Relaxed surfaces of Ir6Pt2B8I (C2/m)

Miller indices refer to the conventional cell with roughly a = 7.9 Å, b = 7.9 Å, c = 17.6 Å, beta = 96.3°. A slab's termination, or an adsorbate's site, needn't be the most stable one. Unless it was free, the lattice is the bulk crystal's, which may come from another functional.

A (001) slab with H added as an adsorbate (16 B, 1 H, 2 I, 12 Ir and 4 Pt atoms), relaxed in r2SCAN with the first 27 atoms held:
35
Lattice="5.5579 0 0 0.0788 5.5574 0 0 0 29.6055" pbc="T T F"
I 2.107 2.077 5.902
B 2.107 2.077 8.074
B 4.925 4.856 8.385
Pt 0.71 0.7 8.99
Pt 3.504 3.454 8.989
Ir 3.476 0.689 9.078
Ir 0.738 3.466 9.078
B 4.886 2.077 9.963
B 2.146 4.856 9.963
B 3.476 0.696 11.221
B 0.745 3.466 11.221
Ir 2.109 2.079 12.093
Ir 4.89 2.081 12.055
Ir 2.15 4.86 12.055
Ir 4.931 4.862 12.071
B 0.698 0.688 12.933
B 3.525 3.475 12.918
B 2.112 2.082 14.187
B 4.939 4.869 14.173
Ir 0.705 0.696 15.034
Ir 3.528 3.478 15.012
Ir 3.487 0.698 15.051
Ir 0.747 3.477 15.051
B 4.892 2.091 15.885
B 2.16 4.861 15.885
B 3.491 0.701 17.143
B 0.75 3.48 17.143
Ir 4.9 2.089 18.016
Ir 2.158 4.87 18.016
Pt 2.118 2.088 18.056
Pt 4.941 4.871 18.057
B 3.529 3.479 18.906
B 0.71 0.701 18.957
H 0.706 0.705 20.161
I 3.539 3.473 21.091

A (001) slab with S added as an adsorbate (16 B, 2 I, 12 Ir, 4 Pt and 1 S atoms), relaxed in r2SCAN with the first 27 atoms held:
35
Lattice="5.5579 0 0 0.0788 5.5574 0 0 0 29.6055" pbc="T T F"
I 2.107 2.077 5.902
B 2.107 2.077 8.074
B 4.925 4.856 8.385
Pt 0.71 0.7 8.99
Pt 3.504 3.454 8.989
Ir 3.476 0.689 9.078
Ir 0.738 3.466 9.078
B 4.886 2.077 9.963
B 2.146 4.856 9.963
B 3.476 0.696 11.221
B 0.745 3.466 11.221
Ir 2.109 2.079 12.093
Ir 4.89 2.081 12.055
Ir 2.15 4.86 12.055
Ir 4.931 4.862 12.071
B 0.698 0.688 12.933
B 3.525 3.475 12.918
B 2.112 2.082 14.187
B 4.939 4.869 14.173
Ir 0.705 0.696 15.034
Ir 3.528 3.478 15.012
Ir 3.487 0.698 15.051
Ir 0.747 3.477 15.051
B 4.892 2.091 15.885
B 2.16 4.861 15.885
B 3.491 0.701 17.143
B 0.75 3.48 17.143
Pt 2.122 2.092 18.046
Ir 4.909 2.08 18.003
Ir 2.149 4.879 18.003
Pt 4.937 4.867 18.045
B 3.529 3.479 18.91
B 0.711 0.701 19.047
S 0.711 0.701 20.753
I 3.527 3.477 21.061

A (001) slab (16 B, 2 I, 12 Ir and 4 Pt atoms), relaxed in r2SCAN with the first 27 atoms held:
34
Lattice="5.5579 0 0 0.0788 5.5574 0 0 0 29.6055" pbc="T T F"
I 2.107 2.077 5.902
B 2.107 2.077 8.074
B 4.925 4.856 8.385
Pt 0.71 0.7 8.99
Pt 3.504 3.454 8.989
Ir 3.476 0.689 9.078
Ir 0.738 3.466 9.078
B 4.886 2.077 9.963
B 2.146 4.856 9.963
B 3.476 0.696 11.221
B 0.745 3.466 11.221
Ir 2.109 2.079 12.093
Ir 4.89 2.081 12.055
Ir 2.15 4.86 12.055
Ir 4.931 4.862 12.071
B 0.698 0.688 12.933
B 3.525 3.475 12.918
B 2.112 2.082 14.187
B 4.939 4.869 14.173
Ir 0.705 0.696 15.034
Ir 3.528 3.478 15.012
Ir 3.487 0.698 15.051
Ir 0.747 3.477 15.051
B 4.892 2.091 15.885
B 2.16 4.861 15.885
B 3.491 0.701 17.143
B 0.75 3.48 17.143
Ir 4.899 2.092 18.028
Ir 2.16 4.869 18.028
Pt 2.132 2.103 18.117
Pt 4.927 4.859 18.117
B 0.711 0.702 18.729
B 3.531 3.479 19.033
I 3.532 3.476 21.204

A (001) slab (16 B, 2 I, 12 Ir and 4 Pt atoms), relaxed in HSE06+D4 with the first 27 atoms held:
34
Lattice="5.5579 0 0 0.0788 5.5574 0 0 0 29.6055" pbc="T T F"
I 2.107 2.077 5.902
B 2.107 2.077 8.074
B 4.925 4.856 8.385
Pt 0.71 0.7 8.99
Pt 3.504 3.454 8.989
Ir 3.476 0.689 9.078
Ir 0.738 3.466 9.078
B 4.886 2.077 9.963
B 2.146 4.856 9.963
B 3.476 0.696 11.221
B 0.745 3.466 11.221
Ir 2.109 2.079 12.093
Ir 4.89 2.081 12.055
Ir 2.15 4.86 12.055
Ir 4.931 4.862 12.071
B 0.698 0.688 12.933
B 3.525 3.475 12.918
B 2.112 2.082 14.187
B 4.939 4.869 14.173
Ir 0.705 0.696 15.034
Ir 3.528 3.478 15.012
Ir 3.487 0.698 15.051
Ir 0.747 3.477 15.051
B 4.892 2.091 15.885
B 2.16 4.861 15.885
B 3.491 0.701 17.143
B 0.75 3.48 17.143
Ir 4.897 2.092 17.997
Ir 2.162 4.867 17.997
Pt 2.13 2.1 18.055
Pt 4.928 4.859 18.052
B 0.71 0.7 18.653
B 3.53 3.48 18.954
I 3.53 3.48 21.106

A (001) slab with H added as an adsorbate (16 B, 1 H, 2 I, 12 Ir and 4 Pt atoms), relaxed in HSE06+D4 with the first 27 atoms held:
35
Lattice="5.5579 0 0 0.0788 5.5574 0 0 0 29.6055" pbc="T T F"
I 2.107 2.077 5.902
B 2.107 2.077 8.074
B 4.925 4.856 8.385
Pt 0.71 0.7 8.99
Pt 3.504 3.454 8.989
Ir 3.476 0.689 9.078
Ir 0.738 3.466 9.078
B 4.886 2.077 9.963
B 2.146 4.856 9.963
B 3.476 0.696 11.221
B 0.745 3.466 11.221
Ir 2.109 2.079 12.093
Ir 4.89 2.081 12.055
Ir 2.15 4.86 12.055
Ir 4.931 4.862 12.071
B 0.698 0.688 12.933
B 3.525 3.475 12.918
B 2.112 2.082 14.187
B 4.939 4.869 14.173
Ir 0.705 0.696 15.034
Ir 3.528 3.478 15.012
Ir 3.487 0.698 15.051
Ir 0.747 3.477 15.051
B 4.892 2.091 15.885
B 2.16 4.861 15.885
B 3.491 0.701 17.143
B 0.75 3.48 17.143
Pt 2.116 2.086 17.99
Ir 4.9 2.09 17.986
Ir 2.159 4.87 17.986
Pt 4.941 4.872 17.99
B 3.528 3.479 18.827
B 0.711 0.701 18.885
H 0.71 0.699 20.091
I 3.529 3.481 20.989
